Relaxed structures from a DFT study of these cases:
- an O vacancy with 2 N in place of 2 O beside it near the interface of amorphous Al2O3 on amorphous InGaZnO4
- an O vacancy near the interface of amorphous Al2O3 on amorphous InGaZnO4

They can include metastable forms and reference structures, such as a clean host or a free molecule. Learned potentials proposed many of the starting structures, and made any amorphous part.

A periodic cell (Al52Ga20In20N2O155Zn20, charge +3, net moment 1 μB), relaxed in r2SCAN:
269
Lattice="11 0 0 0 11 0 0 0 25.6374" pbc="T T T"
O 7.565 9.494 0.229
O 0.267 9.925 0.244
Ga 8.285 3.77 0.318
In 2.575 3.959 0.507
O 5.673 7.194 0.623
Zn 6.945 0.268 0.69
Zn 3.537 0.556 0.677
Ga 5.685 5.318 1.072
O 8.959 5.35 1.092
In 3.563 7.527 1.083
O 1.384 7.732 1.144
In 9.402 9.101 1.054
O 5.857 3.252 1.174
In 10.943 6.156 1.176
O 3.833 5.395 1.344
O 9.077 2.682 1.614
Zn 10.982 2.909 1.637
O 3.325 9.843 1.618
O 0.409 0.985 1.744
O 3.084 2.212 1.664
Zn 1.448 9.658 1.845
O 0.921 4.484 2.211
O 5.823 0.311 2.373
O 9.633 7.567 2.55
O 8.777 10.627 2.461
Ga 5.777 2.146 2.573
O 6.384 5.594 2.868
Zn 8.435 5.843 2.937
Ga 10.35 0.334 3.077
O 4.277 7.733 3.101
Ga 2.833 2.044 3.458
Zn 8.838 2.914 3.504
O 0.386 9.761 3.512
In 4.255 9.915 3.503
O 7.134 2.142 3.84
O 1.02 6.741 3.756
O 4.584 2.725 3.9
Zn 4.965 4.73 3.945
Ga 1.331 4.899 3.991
Ga 10.712 8.022 3.989
In 7.346 10.944 4.107
O 2.916 0.403 4.238
O 9.339 4.584 4.27
Zn 2.839 7.169 4.267
In 6.002 7.356 4.299
O 1.66 3.039 4.43
O 10.106 1.506 4.484
O 5.993 9.423 4.51
O 3.202 5.242 4.588
O 7.906 6.947 4.995
Zn 1.579 10.214 5.042
O 2.937 8.861 5.17
Ga 5.741 2.459 5.476
O 8.737 10.077 5.455
O 6.137 4.286 5.556
Zn 0.124 2.997 5.686
O 10.657 8.196 5.808
O 0.852 4.925 5.939
In 8.229 5.046 5.935
O 6.619 0.939 5.954
O 5.087 6.87 6.184
In 9.756 0.557 6.428
In 2.82 4.087 6.376
O 4.16 2.359 6.601
In 8.628 8.273 6.561
Zn 0.269 6.565 6.707
O 0.828 10.792 6.767
In 3.859 8.306 6.957
Zn 2.762 0.94 7.064
O 9.801 2.598 7.085
O 1.558 2.573 7.259
Zn 5.642 5.393 7.375
O 9.377 6.361 7.361
O 4.16 10.409 7.36
O 1.731 7.685 7.642
In 6.344 10.858 7.661
O 7.449 4.444 7.802
O 7.049 8.871 7.846
Ga 0.797 9.293 7.876
O 8.448 0.437 8.125
O 3.983 4.533 8.104
In 8.113 2.572 8.468
Ga 4.403 2.701 8.534
O 6.085 1.88 8.634
O 10.113 9.114 8.679
In 0.327 3.054 8.835
Zn 8.579 5.556 8.973
O 4.15 8.316 9.113
O 3.301 1.189 9.169
Ga 3.852 10.243 9.246
O 5.923 6.11 9.306
O 1.929 9.786 9.357
O 9.533 3.883 9.614
Zn 2.257 7.607 9.595
In 6.287 8.152 9.64
O 10.869 1.294 9.893
O 5.637 10.405 9.931
In 9.342 10.91 9.943
Zn 1.591 0.522 10.101
O 8.323 7.042 10.245
Ga 9.95 7.952 10.165
O 1.76 3.803 10.299
Ga 4.648 5.234 10.268
O 0.456 6.955 10.338
O 4.576 3.372 10.373
Zn 6.12 1.367 10.544
O 8.076 1.532 10.567
O 3.127 6.302 10.846
Ga 3.038 2.825 11.3
O 9.785 9.415 11.355
In 9.31 2.858 11.549
In 1.068 5.375 11.514
O 2.154 1.285 11.762
Zn 7.434 6.157 11.841
Ga 4.237 7.499 11.933
O 5.941 8.374 11.894
O 3.421 9.29 11.866
O 5.388 5.82 12.033
O 5.282 1.22 12.229
Zn 5.138 10.303 12.216
O 10.816 3.909 12.349
O 7.949 4.324 12.347
O 10.006 1.178 12.915
O 3.659 3.431 12.979
Ga 0.895 1.206 13.073
Ga 9.835 8.898 13.143
O 8.375 7.698 13.157
O 0.62 8.198 13.335
Ga 2.286 9.172 13.305
Zn 4.012 5.236 13.447
O 3.391 7.181 13.534
Ga 5.06 2.346 13.619
O 1.047 5.488 13.686
Ga 6.768 8.397 13.675
O 6.318 10.136 13.927
O 1.469 10.72 13.975
Al 0.129 3.99 14.12
Al 7.905 4.245 14.068
O 1.026 2.496 14.319
Al 0.792 6.952 14.599
N 6.284 3.517 14.651
O 9.567 9.845 14.697
O 9.406 3.616 14.779
In 9.474 0.932 14.93
O 7.591 5.773 14.881
O 3.167 9.216 15.015
O 4.936 1.274 15.208
O 5.799 7.618 15.18
O 4.194 5.682 15.416
Al 3.704 7.523 15.369
O 10.327 7.213 15.54
Al 6.096 10.941 15.471
Al 5.932 5.808 15.664
Al 2.059 10.431 15.705
O 3.009 3.433 15.843
O 2.041 6.806 15.785
O 7.703 0.502 16.048
N 5.937 3.773 15.98
O 0.59 4.267 16.027
Al 8.774 6.522 15.986
Al 1.399 2.518 16.098
Al 2.447 5.074 16.126
Al 9.963 8.914 16.206
O 2.312 1.032 16.324
Al 4.424 2.564 16.356
O 8.271 8.188 16.407
O 0.587 9.646 16.387
O 10.582 1.853 16.494
Al 9.821 3.543 16.689
O 5.583 9.756 16.695
Al 6.564 8.23 16.884
O 8.95 5.128 17.047
O 8.086 2.814 17.267
O 6.586 6.226 17.302
O 4.005 7.683 17.285
Al 7.317 4.375 17.484
O 2.804 10.161 17.646
Al 7.839 1.145 17.737
Al 4.288 9.327 17.845
O 2.516 5.217 17.88
O 4.312 1.989 17.972
O 1.532 2.599 18.06
Al 1.074 9.571 18.106
Al 2.633 1.063 18.196
Al 2.785 6.885 18.359
O 10.193 9.064 18.434
O 10.292 3.494 18.497
O 6.459 0.484 18.609
O 9.313 0.748 18.648
O 1.399 7.926 18.572
Al 10.873 1.775 18.656
Al 1.161 4.304 18.695
O 6.704 8.43 18.653
O 0.907 0.209 18.804
O 0.092 5.722 18.849
Al 7.188 6.723 19.126
O 7.464 4.726 19.23
Al 9.443 5.016 19.244
O 8.932 6.81 19.27
Al 10.7 7.405 19.254
Al 5.135 1.487 19.504
O 4.565 9.328 19.625
Al 9.476 10.258 19.6
Al 6.377 9.924 19.803
O 3.357 0.859 19.892
O 3.479 6.721 19.97
O 5.951 6.346 20.334
O 0.438 1.912 20.433
O 1.86 4.245 20.374
O 6.017 2.782 20.453
O 8.003 10.122 20.468
Al 0.972 0.193 20.714
Al 6.133 4.592 20.808
Al 4.86 7.728 20.774
O 2.048 9.743 20.802
O 5.593 0.326 20.876
O 9.762 4.704 20.955
O 0.097 7.462 20.978
Al 3.754 10.419 20.971
O 10.444 10.351 21.031
Al 2.949 5.466 21.092
O 6.227 8.748 21.425
Al 1.273 2.988 21.503
O 4.372 4.538 21.63
Al 6.615 1.644 21.839
Al 0.053 5.785 21.838
Al 1.649 8.178 21.768
O 3.619 8.309 21.992
Al 7.597 9.607 22.128
O 1.827 6.303 22.165
O 8.272 2.342 22.263
O 7.182 4.853 22.295
Al 8.865 4.199 22.416
O 0.994 0.464 22.51
O 2.675 2.451 22.505
O 0.43 3.992 22.651
O 3.865 10.941 22.758
Al 4.133 3.349 22.928
Al 10.595 10.242 22.855
O 6.988 0.091 22.996
O 9.067 9.081 22.977
O 5.602 2.378 23.129
O 9.773 5.948 23.094
Al 2.458 0.847 23.308
O 0.761 8.866 23.263
O 5.017 6.467 23.507
Al 4.136 7.937 23.631
Al 6.564 5.778 23.695
Al 9.269 7.47 23.774
Al 5.348 10.851 23.752
Al 8.718 1.738 23.889
O 10.007 0.538 24.177
O 9.312 3.556 24.218
O 7.565 7.183 24.186
O 5.359 9.14 24.24
Al 0.098 3.95 24.352
O 4.057 3.483 24.691
O 2.822 8.06 24.766
O 2.137 0.535 24.966
Al 5.715 2.658 25.026
Al 1.037 8.408 25.013
O 6.679 4.625 25.084
O 5.196 0.823 25.246
O 7.502 1.964 25.185
O 0.995 5.162 25.234
O 10.264 7.676 25.233
Al 6.552 8.243 25.2
O 0.585 2.587 25.352
Al 0.436 0.754 25.508

A periodic cell (Al52Ga20In20N2O155Zn20, charge +4), relaxed in r2SCAN:
269
Lattice="11 0 0 0 11 0 0 0 25.6374" pbc="T T T"
O 7.581 9.529 0.228
Ga 8.306 3.787 0.336
O 0.282 9.955 0.282
In 2.6 3.942 0.57
Zn 6.958 0.297 0.696
Zn 3.559 0.528 0.672
O 5.704 7.223 0.664
Ga 5.706 5.331 1.088
In 3.581 7.534 1.086
In 9.412 9.11 1.054
O 5.859 3.242 1.191
O 9.024 5.319 1.192
In 10.99 6.173 1.214
O 1.407 7.751 1.161
O 3.857 5.397 1.384
O 9.092 2.642 1.585
O 3.174 2.177 1.734
Zn 10.983 2.917 1.675
O 3.332 9.848 1.65
O 0.465 1.002 1.791
Zn 1.461 9.658 1.875
O 0.979 4.453 2.243
O 5.793 0.285 2.354
O 8.796 10.633 2.453
Ga 5.633 2.11 2.559
O 9.683 7.585 2.554
O 6.409 5.562 2.875
Zn 8.485 5.874 2.996
Ga 10.37 0.321 3.079
O 4.295 7.72 3.096
Zn 8.707 2.878 3.421
Ga 2.793 1.992 3.515
O 0.408 9.759 3.547
In 4.285 9.892 3.525
O 7.045 2.101 3.817
O 1.03 6.705 3.77
Zn 4.957 4.708 3.92
O 4.539 2.704 3.978
Ga 1.394 4.869 4.015
Ga 10.743 8.015 4.014
In 7.381 10.933 4.098
Zn 2.867 7.133 4.244
In 6.08 7.346 4.213
O 2.967 0.375 4.342
O 9.405 4.392 4.364
O 10.023 1.468 4.471
O 1.624 2.983 4.505
O 6.056 9.394 4.467
O 3.217 5.204 4.632
O 8.021 6.861 4.87
Zn 1.624 10.142 5.067
O 2.974 8.79 5.197
Zn 10.79 3.174 5.414
Ga 5.782 2.411 5.462
O 6.224 4.233 5.484
O 8.758 10.027 5.453
O 10.698 8.167 5.841
O 6.609 0.875 5.959
O 0.827 4.865 5.959
In 8.245 5.015 5.961
O 5.258 6.871 6.097
In 9.828 0.504 6.415
In 2.745 3.996 6.414
In 8.656 8.202 6.536
Zn 0.309 6.517 6.741
O 4.301 2.486 6.753
O 0.88 10.74 6.789
In 3.872 8.118 6.965
Zn 2.785 0.775 7.107
O 9.868 2.57 7.072
Zn 5.617 5.245 7.117
O 9.393 6.263 7.318
O 4.203 10.281 7.369
O 1.822 2.473 7.518
In 6.426 10.666 7.604
O 1.744 7.602 7.663
O 7.359 4.432 7.849
O 7.071 8.682 7.817
O 3.803 5.171 7.864
Ga 0.816 9.205 7.861
O 8.501 0.372 8.072
In 8.118 2.503 8.446
Ga 4.469 2.311 8.606
O 6.173 1.667 8.702
O 10.155 9.089 8.704
In 0.311 2.984 8.774
Zn 8.614 5.506 8.99
O 4.218 8.105 9.08
O 3.412 0.914 9.272
O 1.977 9.659 9.346
Ga 3.953 10.026 9.276
O 9.521 3.807 9.584
Ga 4.098 5.273 9.665
Zn 2.23 7.658 9.701
In 6.388 7.972 9.722
O 10.926 1.22 9.842
O 5.819 5.898 9.911
O 5.785 10.142 9.88
In 9.414 10.825 9.906
Zn 1.619 0.382 10.086
O 4.302 3.437 10.078
O 8.319 7.04 10.104
Ga 9.901 7.929 10.202
O 0.429 6.962 10.322
O 1.594 3.794 10.38
O 8.187 1.427 10.527
Zn 6.339 0.981 10.552
O 3.07 6.244 10.91
Ga 2.953 2.787 11.228
O 9.657 9.354 11.421
In 9.395 2.791 11.514
Zn 6.436 5.109 11.533
In 0.973 5.42 11.531
O 2.09 1.249 11.707
O 3.471 9.161 11.797
O 5.184 0.994 12.017
O 5.951 8.159 11.958
Ga 4.252 7.254 12.13
O 7.688 3.884 12.221
Zn 5.167 10.081 12.235
O 10.489 4.26 12.449
O 5.165 5.72 12.836
O 10.037 1.183 12.858
O 3.658 3.205 12.9
Ga 0.909 1.163 13.073
Ga 9.882 8.951 13.248
O 0.649 8.237 13.258
Ga 2.383 9.154 13.3
Ga 5.022 2.049 13.443
Zn 3.532 4.973 13.648
O 3.141 7.322 13.623
O 1.278 5.42 13.71
O 8.546 7.693 13.651
Ga 6.807 8.265 13.655
Al 7.85 4.13 13.927
O 6.403 10.059 13.882
O 1.578 10.733 13.963
Al 0.072 4.049 14.127
O 0.922 2.518 14.275
N 6.212 3.276 14.464
Al 0.939 7.011 14.527
O 9.31 3.505 14.727
O 7.479 5.647 14.679
O 9.654 9.987 14.772
In 9.454 1.057 14.91
O 4.836 1.085 15.079
O 5.747 7.611 15.135
O 3.278 9.312 15.071
Al 5.84 5.79 15.433
O 10.439 7.312 15.439
Al 3.697 7.583 15.418
Al 6.132 10.863 15.427
N 5.658 3.63 15.534
O 4.078 5.7 15.452
Al 8.771 6.694 15.464
Al 2.136 10.504 15.699
O 2.864 3.524 15.75
O 2.013 6.897 15.887
O 7.64 0.691 15.986
O 0.473 4.343 15.971
Al 1.285 2.605 16.078
Al 4.096 2.335 16.159
Al 2.415 5.166 16.182
Al 10.016 8.943 16.24
O 2.382 1.183 16.26
O 8.28 8.177 16.369
O 0.665 9.723 16.381
O 10.533 1.968 16.53
Al 9.762 3.724 16.652
O 5.683 9.72 16.715
O 8.966 5.36 16.764
Al 6.578 8.092 16.904
O 6.419 6.147 17.112
O 7.912 3.065 17.239
O 4.004 7.755 17.314
Al 7.454 4.748 17.512
O 2.851 10.311 17.639
Al 7.782 1.342 17.676
Al 4.314 9.409 17.806
O 4.296 2.054 17.867
O 2.495 5.277 17.922
O 1.495 2.702 18.038
Al 1.113 9.676 18.087
Al 2.624 1.179 18.217
Al 2.788 6.959 18.372
O 10.217 9.165 18.39
O 10.235 3.648 18.475
O 6.451 0.592 18.567
O 9.262 0.892 18.61
Al 10.826 1.901 18.621
O 1.45 8.059 18.633
Al 1.149 4.394 18.739
O 6.735 8.392 18.684
O 0.909 0.315 18.784
O 0.118 5.845 18.886
O 7.64 5.013 19.237
Al 10.781 7.541 19.324
Al 5.154 1.623 19.431
Al 9.514 5.165 19.375
Al 7.335 6.894 19.466
O 9.053 7 19.549
Al 9.479 10.38 19.54
O 4.587 9.432 19.602
Al 6.388 10.022 19.757
O 3.375 1.027 19.879
O 3.501 6.773 19.98
O 0.423 2.009 20.412
O 6.049 2.911 20.424
O 1.855 4.322 20.412
O 8.013 10.213 20.422
O 5.967 6.405 20.468
Al 0.968 0.283 20.699
O 5.602 0.446 20.833
Al 4.853 7.822 20.758
O 2.109 9.874 20.831
Al 6.067 4.667 20.947
Al 3.797 10.593 20.929
O 9.852 4.736 21.028
O 0.214 7.539 21.039
O 10.452 10.413 20.988
Al 2.956 5.54 21.127
O 6.254 8.825 21.383
Al 1.27 3.043 21.526
O 4.356 4.594 21.694
Al 6.624 1.725 21.83
Al 1.722 8.271 21.811
Al 0.125 5.852 21.92
O 3.643 8.322 22.019
Al 7.625 9.684 22.087
O 8.29 2.401 22.28
O 1.884 6.355 22.254
O 7.212 4.902 22.352
O 0.975 0.561 22.496
O 2.682 2.486 22.514
Al 8.905 4.255 22.463
O 3.891 0.002 22.739
O 0.486 4.043 22.718
Al 10.61 10.303 22.836
O 9.084 9.135 22.948
O 6.987 0.144 22.966
Al 4.116 3.389 22.977
O 5.617 2.46 23.127
O 9.793 6.009 23.121
Al 2.46 0.874 23.3
O 0.801 8.965 23.287
O 5.038 6.472 23.605
Al 4.151 7.94 23.653
Al 5.364 10.866 23.739
Al 6.6 5.817 23.76
Al 9.284 7.536 23.778
Al 8.735 1.772 23.898
O 10.024 0.572 24.192
O 7.592 7.231 24.215
O 5.369 9.161 24.239
O 9.347 3.591 24.253
Al 0.139 3.963 24.405
O 4.063 3.487 24.737
O 2.835 8.094 24.784
O 2.154 0.544 24.962
Al 5.723 2.659 25.04
Al 1.053 8.455 25.029
O 6.728 4.668 25.145
O 5.207 0.836 25.232
O 7.508 1.99 25.18
O 10.288 7.714 25.235
Al 6.557 8.278 25.219
O 1.028 5.174 25.291
O 0.625 2.599 25.402
Al 0.461 0.769 25.532

A periodic cell (Al52Ga20In20N2O155Zn20, charge +2), relaxed in r2SCAN:
269
Lattice="11 0 0 0 11 0 0 0 25.6374" pbc="T T T"
O 7.567 9.482 0.227
O 0.275 9.918 0.24
Ga 8.292 3.764 0.313
In 2.575 3.954 0.496
O 5.692 7.189 0.65
Zn 6.942 0.258 0.679
Zn 3.541 0.552 0.679
Ga 5.689 5.307 1.073
O 8.963 5.343 1.093
In 3.571 7.518 1.079
O 1.387 7.722 1.142
In 9.406 9.093 1.051
O 5.85 3.24 1.176
In 10.946 6.148 1.173
O 3.835 5.388 1.333
O 9.078 2.678 1.614
Zn 10.984 2.902 1.63
O 3.336 9.828 1.603
O 0.408 0.979 1.738
O 3.079 2.212 1.656
Zn 1.458 9.649 1.841
O 0.923 4.476 2.207
O 5.83 0.303 2.366
O 8.787 10.613 2.463
Ga 5.794 2.136 2.577
O 9.639 7.559 2.55
O 6.386 5.573 2.873
Zn 8.44 5.833 2.941
Ga 10.359 0.322 3.078
O 4.277 7.717 3.1
Ga 2.837 2.04 3.451
Zn 8.849 2.9 3.509
O 0.397 9.751 3.508
In 4.266 9.899 3.49
O 7.148 2.123 3.845
O 1.028 6.731 3.753
O 4.59 2.707 3.901
Zn 4.972 4.713 3.957
Ga 1.334 4.887 3.989
Ga 10.721 8.014 3.988
In 7.355 10.932 4.113
O 2.918 0.384 4.193
O 9.339 4.576 4.268
Zn 2.847 7.156 4.277
In 6.007 7.339 4.297
O 1.66 3.024 4.43
O 10.114 1.494 4.483
O 6.005 9.404 4.488
O 3.204 5.224 4.585
O 7.908 6.933 5.005
Zn 1.596 10.218 5.037
O 2.946 8.856 5.164
Ga 5.725 2.438 5.492
O 8.747 10.072 5.462
O 6.139 4.261 5.562
Zn 0.13 2.988 5.701
O 10.66 8.184 5.804
O 6.586 0.906 5.95
O 0.853 4.917 5.93
In 8.237 5.03 5.942
O 5.072 6.853 6.168
In 9.757 0.557 6.439
In 2.817 4.077 6.381
O 4.144 2.347 6.61
In 8.636 8.266 6.576
Zn 0.272 6.553 6.711
O 0.834 10.789 6.754
In 3.864 8.304 6.959
Zn 2.742 0.933 7.117
O 9.778 2.603 7.071
O 1.543 2.578 7.277
Zn 5.642 5.394 7.377
O 9.386 6.343 7.363
O 4.141 10.402 7.372
O 1.735 7.67 7.629
In 6.332 10.844 7.678
O 7.444 4.444 7.806
O 7.036 8.846 7.837
Ga 0.795 9.279 7.854
O 8.436 0.431 8.125
O 3.981 4.528 8.1
In 8.111 2.571 8.479
Ga 4.402 2.699 8.549
O 6.084 1.884 8.639
O 10.104 9.092 8.637
In 0.331 3.066 8.872
Zn 8.57 5.553 8.982
O 4.151 8.303 9.105
O 3.306 1.177 9.182
O 5.913 6.112 9.295
O 1.917 9.764 9.336
Ga 3.851 10.219 9.274
O 9.519 3.877 9.623
Zn 2.251 7.604 9.595
In 6.285 8.15 9.658
O 10.883 1.256 9.817
O 5.667 10.399 9.884
In 9.333 10.92 9.944
Zn 1.589 0.484 10.113
Ga 9.962 7.946 10.138
O 8.327 7.05 10.234
O 1.764 3.822 10.308
Ga 4.635 5.241 10.258
O 0.457 6.939 10.336
O 4.569 3.38 10.376
Zn 6.121 1.343 10.551
O 8.078 1.549 10.565
O 3.126 6.306 10.839
Ga 3.028 2.825 11.313
O 9.791 9.416 11.315
In 9.27 2.892 11.586
In 1.107 5.393 11.566
O 2.126 1.287 11.746
O 3.414 9.343 11.8
Zn 7.499 6.211 11.893
O 5.913 8.385 11.908
O 5.402 5.849 12.014
Ga 4.213 7.482 11.962
O 5.318 1.202 12.249
O 10.821 3.907 12.341
Zn 5.102 10.298 12.275
O 7.944 4.365 12.381
O 9.992 1.187 12.89
O 3.646 3.369 12.981
Ga 0.884 1.193 13.07
O 8.349 7.733 13.117
Ga 9.829 8.909 13.106
O 0.58 8.2 13.331
Ga 2.319 9.133 13.301
Zn 4.528 4.982 13.53
O 3.273 7.359 13.511
Ga 5.065 2.309 13.661
O 0.993 5.495 13.712
Ga 6.747 8.406 13.7
O 1.455 10.694 13.948
O 6.301 10.15 13.955
Al 0.096 3.983 14.123
Al 7.831 4.26 14.114
O 1.004 2.488 14.314
N 6.105 3.74 14.56
Al 0.752 6.966 14.606
O 9.556 9.881 14.638
O 9.357 3.57 14.777
In 9.464 0.976 14.921
O 7.612 5.815 14.912
O 3.187 9.281 15.056
O 5.779 7.635 15.17
O 4.996 1.328 15.274
O 4.141 5.756 15.333
Al 3.675 7.561 15.334
Al 6.1 10.951 15.507
O 10.286 7.218 15.554
Al 5.899 5.796 15.706
Al 2.022 10.442 15.689
O 3.025 3.444 15.839
O 2.007 6.847 15.79
O 0.569 4.254 16.016
O 7.727 0.469 16.064
Al 1.42 2.526 16.088
N 5.917 3.933 16.139
Al 2.467 5.104 16.062
Al 8.729 6.543 16.072
Al 9.938 8.937 16.122
O 2.293 1.026 16.314
Al 4.509 2.689 16.393
O 8.269 8.26 16.407
O 0.546 9.663 16.39
O 10.6 1.838 16.501
Al 9.833 3.524 16.692
O 5.576 9.771 16.722
Al 6.561 8.248 16.899
O 8.942 5.101 17.077
O 8.163 2.763 17.276
O 6.638 6.359 17.292
O 4 7.687 17.275
Al 7.307 4.272 17.454
Al 7.869 1.115 17.745
O 2.782 10.168 17.668
O 2.51 5.223 17.834
Al 4.262 9.331 17.838
O 4.314 2.003 17.969
O 1.546 2.598 18.055
Al 1.047 9.575 18.109
Al 2.644 1.067 18.173
Al 2.772 6.886 18.325
O 10.323 3.495 18.501
O 10.209 9.07 18.507
O 6.472 0.497 18.621
O 1.4 7.934 18.573
O 9.329 0.74 18.677
Al 10.887 1.77 18.651
Al 1.167 4.308 18.665
O 6.723 8.471 18.678
O 0.908 0.211 18.82
O 0.1 5.729 18.851
Al 7.181 6.734 19.091
O 7.42 4.715 19.195
Al 9.44 5.017 19.201
O 8.927 6.802 19.244
Al 10.699 7.413 19.253
Al 5.137 1.5 19.492
O 4.561 9.336 19.626
Al 9.48 10.258 19.634
Al 6.383 9.936 19.803
O 3.36 0.875 19.886
O 3.481 6.72 19.938
O 5.96 6.363 20.326
O 0.443 1.912 20.44
O 1.871 4.244 20.352
O 6.014 2.785 20.458
O 8 10.143 20.496
Al 0.974 0.195 20.722
Al 4.856 7.74 20.746
Al 6.145 4.603 20.776
O 2.06 9.751 20.826
O 5.587 0.336 20.877
O 9.742 4.712 20.93
O 0.088 7.467 20.982
Al 3.76 10.446 20.955
Al 2.952 5.472 21.065
O 10.447 10.358 21.061
O 6.211 8.758 21.442
Al 1.286 2.995 21.486
O 4.377 4.555 21.622
Al 6.609 1.646 21.835
Al 0.043 5.783 21.812
Al 1.651 8.172 21.765
O 3.616 8.257 21.993
O 1.819 6.288 22.145
Al 7.591 9.605 22.138
O 8.273 2.336 22.26
O 7.183 4.849 22.284
Al 8.867 4.191 22.396
O 0.999 0.467 22.526
O 2.683 2.458 22.502
O 0.416 3.983 22.632
O 3.866 10.934 22.757
Al 4.141 3.364 22.919
Al 10.601 10.239 22.866
O 6.983 0.091 23.007
O 9.063 9.077 22.989
O 5.607 2.389 23.129
O 9.777 5.94 23.087
Al 2.467 0.853 23.307
O 0.763 8.856 23.267
O 5.019 6.44 23.569
Al 4.139 7.912 23.629
Al 6.573 5.76 23.695
Al 9.273 7.462 23.769
Al 5.346 10.833 23.751
Al 8.714 1.73 23.885
O 10.004 0.533 24.186
O 9.31 3.55 24.214
O 7.571 7.168 24.188
O 5.356 9.123 24.245
Al 0.096 3.947 24.335
O 4.059 3.481 24.686
O 2.824 8.047 24.765
O 2.145 0.538 24.967
Al 5.715 2.651 25.022
Al 1.041 8.398 25.012
O 6.689 4.611 25.088
O 5.195 0.815 25.24
O 7.503 1.956 25.186
O 0.994 5.156 25.226
O 10.265 7.666 25.233
Al 6.554 8.225 25.201
O 0.585 2.585 25.343
Al 0.44 0.75 25.502
